Relaxed structures from a DFT study of an O vacancy near the interface of amorphous HfO2 on amorphous In3GaZn2O8

They can include metastable forms and reference structures, such as a clean host or a free molecule. Learned potentials proposed many of the starting structures, and made any amorphous part.

A periodic cell (Ga20Hf80In60O319Zn40), relaxed in HSE06:
519
Lattice="11 11 0 -11 11 0 0 0 26.6804" pbc="T T T"
O 4.339 5.79 0.328
In 1.716 9.247 0.266
O 4.34 16.786 0.322
In 1.718 20.244 0.266
O -5.96 11.035 0.533
O 5.045 11.033 0.53
O -7.519 8.293 0.715
O 3.478 8.296 0.717
Ga 0.831 4.08 0.755
Ga 0.833 15.077 0.754
O -0.493 5.398 0.918
O -0.492 16.395 0.915
In -1.361 1.827 0.957
In -1.356 12.824 0.959
O 0.407 7.789 1.115
Zn -5.933 12.892 1.114
Zn 5.07 12.89 1.113
O 0.411 18.785 1.115
O -3.965 5.314 1.428
Zn -4.098 7.4 1.421
Zn 6.903 7.401 1.423
O -3.965 16.314 1.429
O -3.574 9.68 1.468
O 7.428 9.68 1.471
O -2.145 7.363 1.563
O -2.143 18.362 1.561
In -1.392 9.404 1.795
In -1.391 20.404 1.793
O 0.602 2.591 1.913
O 0.696 10.22 1.897
In -9.096 11.946 1.932
In 1.908 11.946 1.928
O 0.604 13.588 1.913
O 0.697 21.217 1.896
O 1.939 5.072 1.967
In -6.149 9.527 1.962
In 4.848 9.53 1.963
O 1.942 16.07 1.963
In 3.659 6.537 2.107
In 3.663 17.532 2.104
Zn -3.785 11.417 2.314
Zn 7.215 11.416 2.317
In -2.101 5.28 2.357
Ga 0.732 6.467 2.402
O -7.441 13.159 2.441
O 3.564 13.157 2.442
Zn -5.06 15.141 2.447
Zn 5.942 15.138 2.445
In -2.099 16.279 2.356
Ga 0.736 17.464 2.402
O -1.767 11.417 2.487
O 9.234 11.418 2.485
O -4.551 13.294 2.514
O 6.454 13.293 2.512
O -1.822 3.219 2.777
O -5.62 7.634 2.757
O 5.377 7.637 2.757
O -1.822 14.217 2.775
O -7.892 10.414 2.923
O 3.106 10.415 2.926
Zn 3.025 3.829 3.276
O 2.114 7.374 3.262
Zn 3.025 14.827 3.272
O 2.12 18.369 3.26
O 4.605 5.049 3.442
O 4.608 16.046 3.441
O -5.238 10.711 3.555
O 5.758 10.716 3.557
O -0.51 5.992 3.657
In 1.517 9.263 3.698
O -0.509 16.992 3.655
In 1.521 20.258 3.694
O -0.757 9.108 3.887
Zn -6.798 11.848 3.853
Zn 4.193 11.847 3.866
O -0.754 20.108 3.884
In 0.006 3.352 4.008
Zn 7.77 13.45 3.976
Zn -3.231 13.453 3.976
In 0.003 14.348 4.015
O -3.105 5.636 4.247
O -3.105 16.64 4.242
O 0.651 1.285 4.317
O 0.648 12.283 4.328
In -1.074 11.124 4.536
In 9.929 11.124 4.529
In -5.245 6.589 4.668
In 5.752 6.596 4.665
In -1.779 7.399 4.677
In -1.78 18.4 4.672
O 1.847 4.005 4.76
O 1.846 15.007 4.752
O -3.737 8.108 4.872
O 7.263 8.114 4.866
O -3.008 11.688 4.946
O 7.997 11.688 4.947
In -4.383 9.947 5.333
In 6.61 9.948 5.333
O -7.547 12.308 5.514
O 3.447 12.312 5.526
O -1.195 3.684 5.645
O -1.203 14.683 5.646
O 3.81 6.919 5.673
O -9.173 9.3 5.742
O 1.816 9.312 5.747
O -3.94 14.109 5.684
O 7.065 14.103 5.689
O 3.813 17.906 5.674
Ga -2.908 4.661 5.859
Ga -2.913 15.666 5.857
In 2.593 5.268 6.229
In 2.586 16.26 6.227
O -6.276 9.704 6.326
O 4.718 9.712 6.331
In -9.484 12.099 6.262
In 1.505 12.088 6.277
O -4.689 16.53 6.348
O -4.683 5.523 6.355
Ga -7.669 8.467 6.516
Ga 3.322 8.478 6.519
O -0.385 11.019 6.547
O 10.634 11.016 6.535
O -1.109 7.905 6.56
O -1.11 18.91 6.553
Ga -6.755 11.399 6.921
Ga 4.239 11.406 6.937
Zn -5.496 14.606 6.883
Zn 5.505 14.599 6.878
Zn 0.293 9.165 6.996
In -3.386 12.439 6.955
In 7.612 12.434 6.961
Zn 0.302 20.156 6.981
O -3.577 10.373 7.214
O 7.423 10.373 7.208
O -5.446 12.575 7.393
O 5.552 12.578 7.409
O 3.829 4.269 7.5
O -2.19 5.289 7.467
O 1.02 5.496 7.505
O 3.833 15.267 7.494
O -2.194 16.304 7.459
O 1.008 16.487 7.496
In -0.422 3.956 7.671
In -0.446 14.954 7.684
O 0.848 2.231 7.927
O -8.274 11.264 7.92
O 2.715 11.264 7.927
O 0.829 13.229 7.936
Ga -1.859 18.035 7.944
Ga -1.846 7.019 7.951
O -1.923 2.303 8.074
O -1.938 13.313 8.077
Zn -4.639 6.045 8.177
O 2.78 8.106 8.242
Zn -4.65 17.066 8.166
O 2.799 19.097 8.244
In -0.729 11.584 8.595
In 10.3 11.57 8.574
O -3.46 7.538 8.743
O 7.531 7.565 8.729
O -4.676 15.093 8.804
O 6.332 15.076 8.818
O 0.446 9.771 8.882
O 0.466 20.751 8.868
Zn 1.479 6.7 9.009
Zn 1.461 17.703 8.985
In -3.967 9.634 9.089
In 7.026 9.67 9.092
O -0.589 7.01 9.298
O -0.601 18.006 9.294
Zn -5.577 12.323 9.405
Zn 5.416 12.334 9.43
Zn -8.861 12.912 9.362
Zn 2.096 12.927 9.387
In 4.306 4.466 9.549
In -8.402 9.763 9.534
In 2.591 9.763 9.544
In 4.297 15.458 9.54
O -5.959 10.391 9.573
O 5.011 10.399 9.576
O 9.033 10.049 9.739
O 7.286 12.267 9.738
In -2.969 3.362 9.754
O -0.951 4.227 9.796
O -5.737 6.406 9.834
O 5.253 6.433 9.808
O -1.989 10.053 9.76
O -3.718 12.312 9.751
In -3.001 14.385 9.787
O -0.984 15.217 9.815
O -7.016 13.451 9.88
O 3.959 13.452 9.895
O 2.666 5.638 10.295
Ga -0.515 8.797 10.269
O 2.651 16.638 10.252
Ga -0.51 19.789 10.261
O -0.558 1.201 10.522
O -0.633 12.229 10.549
O 1.312 8.04 10.717
O -8.677 11.433 10.745
O 1.316 19.024 10.713
Ga -1.178 5.892 10.794
O 2.29 11.431 10.752
Ga -1.229 16.892 10.784
In -3.997 7.029 10.988
In 6.992 7.058 10.963
O -3.014 16.271 11.146
In 3.77 18.159 11.145
O 1.688 2.956 11.222
O -2.977 5.255 11.168
In 3.793 7.15 11.177
O -4.359 9.042 11.162
O 6.646 9.078 11.157
O 1.598 13.939 11.216
O -1.836 7.648 11.331
In -2.523 11.611 11.275
In 8.533 11.592 11.25
O -1.847 18.663 11.324
O -7.423 9.132 11.517
O 3.571 9.127 11.538
Ga -5.833 10.11 11.528
Ga 5.155 10.123 11.531
In -0.357 3.035 11.583
In -0.454 14.044 11.659
O -2.458 2.705 11.771
Zn -10.238 11.371 11.846
Zn 0.717 11.393 11.837
In -7.417 12.909 11.922
In 3.538 12.904 11.93
O -2.555 13.739 11.865
O -0.216 9.685 12.094
O -6.854 15.04 12.141
O 4.022 15.046 12.125
In 2.013 15.764 12.105
O -0.205 20.68 12.089
In 2.129 4.744 12.182
O -0.09 5.219 12.174
O -5.561 11.865 12.223
O 5.405 11.874 12.226
O -0.139 16.239 12.169
O -5.593 6.726 12.547
O 5.418 6.728 12.529
In 1.307 8.327 12.79
In 1.295 19.292 12.786
Zn -2.945 4.199 12.909
O -2.967 10.685 13.03
O 8.061 10.711 13.022
Zn -3.266 15.197 12.994
In -1.891 8.789 13.081
In -1.895 19.8 13.077
O -0.155 1.51 13.16
O 2.564 6.595 13.2
O -0.196 12.493 13.181
Ga -5.619 15.935 13.194
O 2.606 17.585 13.152
Ga 4.966 16.077 13.274
O -8.355 11.999 13.573
O 2.615 12.002 13.579
O -5.798 9.839 13.665
O 5.204 9.844 13.673
O 6.396 15.089 13.797
O -0.308 7.487 13.867
O 1.189 14.919 13.946
O -0.327 18.471 13.857
O 1.251 3.916 13.974
Zn -5.133 8.028 13.979
Zn 5.856 8.023 13.956
O -3.271 7.74 14.108
O 7.722 7.782 14.124
Hf -4.636 11.395 14.199
Hf 6.361 11.404 14.204
Zn -7.627 10.342 14.323
Zn 3.377 10.358 14.33
Hf -0.09 16.551 14.35
O -1.786 4.595 14.415
Hf -0.008 5.575 14.364
O -1.892 15.576 14.386
O 2.222 19.759 14.642
Hf 1.207 2.009 14.687
O 2.25 8.75 14.656
Zn -1.211 11.718 14.731
Zn 9.792 11.739 14.695
Hf 1.184 13.017 14.69
O 4.435 5.245 14.889
O 4.316 16.294 15.011
O 5.224 12.923 15.097
O -5.759 12.983 15.058
Hf 3.164 6.943 15.275
Hf 3.117 17.983 15.333
O -10.504 10.948 15.394
O 0.503 10.948 15.407
O -2.929 11.417 15.401
O 8.079 11.454 15.388
Zn -2.687 6.722 15.575
Zn -2.732 17.716 15.562
O -0.539 2.437 15.67
O 4.894 7.94 15.664
O -6.124 7.977 15.667
O -0.569 13.444 15.668
O 1.524 5.889 15.824
Hf -5.254 14.907 15.819
Hf 5.836 14.897 15.771
O 1.452 16.913 15.784
O -0.965 5.954 16.249
O -5.17 10.784 16.168
O 5.869 10.759 16.183
O -8.505 13.389 16.229
O 2.464 13.384 16.228
O -1.024 16.931 16.233
O -7.886 10.72 16.286
O 3.133 10.719 16.289
O -3.539 13.803 16.348
Hf -1.729 3.867 16.43
O -4.035 5.455 16.378
O 7.499 13.811 16.386
Hf -1.777 14.858 16.421
O -4.062 16.429 16.371
Hf -9.635 9.726 16.677
Hf 1.398 9.724 16.676
Hf -6.67 12.21 16.83
Hf 4.351 12.217 16.842
O -3.36 7.945 17.061
O 7.633 7.919 17.074
Hf -5.195 8.935 17.189
Hf 5.805 8.925 17.188
O 2.465 18.818 17.244
O 2.486 7.82 17.258
Hf -3.222 11.925 17.316
Hf 7.788 11.918 17.312
O 4.679 14.388 17.337
O -0.2 8.296 17.381
O -6.325 14.436 17.356
O -0.217 19.282 17.374
O 0.139 4.111 17.601
Hf 0.672 6.434 17.64
O 0.133 15.123 17.59
Hf 0.631 17.402 17.615
O -1.533 10.697 17.672
O 9.468 10.686 17.672
Hf 2.001 3.318 17.912
Hf 2.013 14.319 17.906
O -1.748 2.081 18.247
O -2.359 4.663 18.21
O -1.768 13.092 18.237
O -2.374 15.66 18.208
Hf -3.913 6.027 18.343
Hf -1.955 8.818 18.335
O -5.064 12.287 18.312
O 5.948 12.269 18.323
Hf -3.92 17.024 18.347
Hf -1.965 19.809 18.345
O -5.688 7.402 18.424
O 5.306 7.383 18.425
O -6.507 9.9 18.519
O 4.498 9.886 18.522
O -3.788 10.038 18.505
O 7.217 10.016 18.514
O -9.713 10.673 18.47
O 1.296 10.673 18.474
O 2.192 5.174 18.716
O -7.625 12.896 18.661
O 3.365 12.898 18.677
O 2.176 16.194 18.692
O 0.907 2.132 19.129
O 0.893 13.14 19.112
Hf -0.515 0.569 19.23
Hf -0.51 11.574 19.224
O -5.016 15.81 19.335
O 5.981 15.816 19.317
Hf -0.952 3.686 19.435
Hf 3.623 8.143 19.387
Hf -7.37 8.156 19.404
Hf 5.248 13.999 19.444
Hf -0.949 14.688 19.423
O -0.302 5.887 19.5
O -2.647 7.199 19.493
Hf -5.75 13.996 19.473
O -0.312 16.894 19.497
O -2.659 18.19 19.502
O 1.513 7.726 19.746
O 1.524 18.742 19.764
O -0.978 9.497 19.993
Hf -5.108 10.697 20.022
Hf 5.895 10.689 20.024
O -0.979 20.493 19.996
Hf -8.5 11.689 20.083
Hf 2.502 11.681 20.083
O -4.167 13.447 20.524
O 6.832 13.456 20.512
Hf 1.534 5.787 20.637
Hf 1.534 16.796 20.623
O 3.637 17.556 20.646
O -1.163 1.951 20.704
O -2.284 4.514 20.728
O 3.63 6.561 20.659
O -8.277 9.735 20.748
O 2.721 9.721 20.74
O -6.48 12.045 20.719
O 4.521 12.035 20.72
O -1.161 12.953 20.695
O -2.281 15.507 20.727
O -5.934 9.03 20.901
O 5.071 9.027 20.906
O 0.489 4 21.03
O -10.358 11.197 20.999
O 0.642 11.197 20.996
O 0.492 15.004 21.019
Hf -1.691 6.354 21.132
O 4.309 14.692 21.15
Hf -1.693 17.349 21.136
Hf 0.712 9.085 21.187
O -6.696 14.693 21.163
Hf 0.713 20.088 21.193
O -3.682 10.631 21.374
O 7.324 10.634 21.376
O -8.693 12.932 21.714
O 2.306 12.933 21.709
O 0.113 6.991 21.878
O 0.112 17.99 21.878
Hf -3.505 14.505 22.008
Hf 7.49 14.5 22.001
Hf 0.324 2.155 22.077
O -2.947 7.615 22.098
Hf 0.325 13.16 22.07
O -2.943 18.613 22.105
Hf 4.393 5.502 22.24
Hf 4.394 16.496 22.229
O -4.587 5.22 22.39
O -4.589 16.22 22.395
O 2.258 5.641 22.538
O 2.26 16.646 22.525
Hf 3.905 9.149 22.595
Hf -7.094 9.152 22.602
Hf -2.783 9.529 22.661
Hf 8.217 9.529 22.664
Hf -6.843 13.155 22.662
Hf 4.159 13.153 22.65
O 1.967 8.571 22.82
O -0.767 9.411 22.792
O 1.969 19.572 22.823
O -0.768 20.41 22.797
O -2.138 5.366 23.073
O -6.783 11.046 23.123
O 4.212 11.044 23.119
O -2.143 16.357 23.073
O -2.102 2.624 23.277
O -6.204 7.382 23.267
O 4.794 7.381 23.273
O -4.803 13.368 23.262
O 6.197 13.366 23.258
O -2.102 13.623 23.279
O 4.039 4.056 23.645
O 4.038 15.054 23.635
O 0.603 0.687 23.72
O 0.602 11.689 23.715
O 0.426 3.257 23.816
Hf -3.727 6.592 23.799
Hf 1.354 6.877 23.823
O 0.426 14.259 23.811
Hf -3.727 17.593 23.804
Hf 1.355 17.873 23.817
O -2.377 10.918 24.243
O 8.623 10.919 24.245
O -3.71 8.652 24.261
O 7.287 8.652 24.264
Hf -1.28 4.223 24.551
O -7.789 12.831 24.564
O 3.212 12.832 24.558
Hf -1.278 15.222 24.554
Hf -0.48 10.258 24.684
Hf -3.456 12.707 24.674
Hf 7.543 12.708 24.671
Hf -0.481 21.257 24.689
O -7.245 9.214 24.846
O 3.754 9.215 24.846
O -0.06 5.92 24.908
O -4.857 11.202 24.946
O 6.143 11.202 24.942
O -0.059 16.919 24.905
O -5.236 5.815 25
O 5.764 5.818 25.005
O 2.816 6.32 25.044
O 2.818 17.316 25.037
O 0.596 8.518 25.238
O 0.596 19.516 25.239
Hf 1.171 1.912 25.259
Hf -6.866 11.128 25.271
Hf 4.134 11.128 25.266
Hf 1.173 12.912 25.254
O -2.964 3.517 25.477
O -2.575 6.252 25.478
O -2.963 14.517 25.479
O -2.572 17.252 25.477
Hf 3.849 4.352 25.611
Hf -6.502 7.403 25.589
Hf 4.497 7.408 25.592
Hf 3.851 15.347 25.603
Hf -3.692 9.902 26.075
Hf 7.305 9.905 26.077
O -0.148 0.582 26.19
O -0.406 3.132 26.209
O -1.693 9.16 26.215
O -0.144 11.58 26.187
O -0.404 14.128 26.207
O -1.694 20.16 26.216
O 2.162 3.523 26.279
Zn -4.238 4.694 26.306
O 2.163 14.522 26.276
Zn -4.238 15.693 26.308
Hf -0.968 7.119 26.363
O -5.736 14.203 26.414
O 5.265 14.2 26.41
Hf -0.965 18.119 26.363
O -8.62 11.3 26.506
O 2.383 11.302 26.505
O -4.947 8.313 26.551
O 6.052 8.315 26.555
O -3.034 11.971 26.624
O 7.963 11.972 26.622
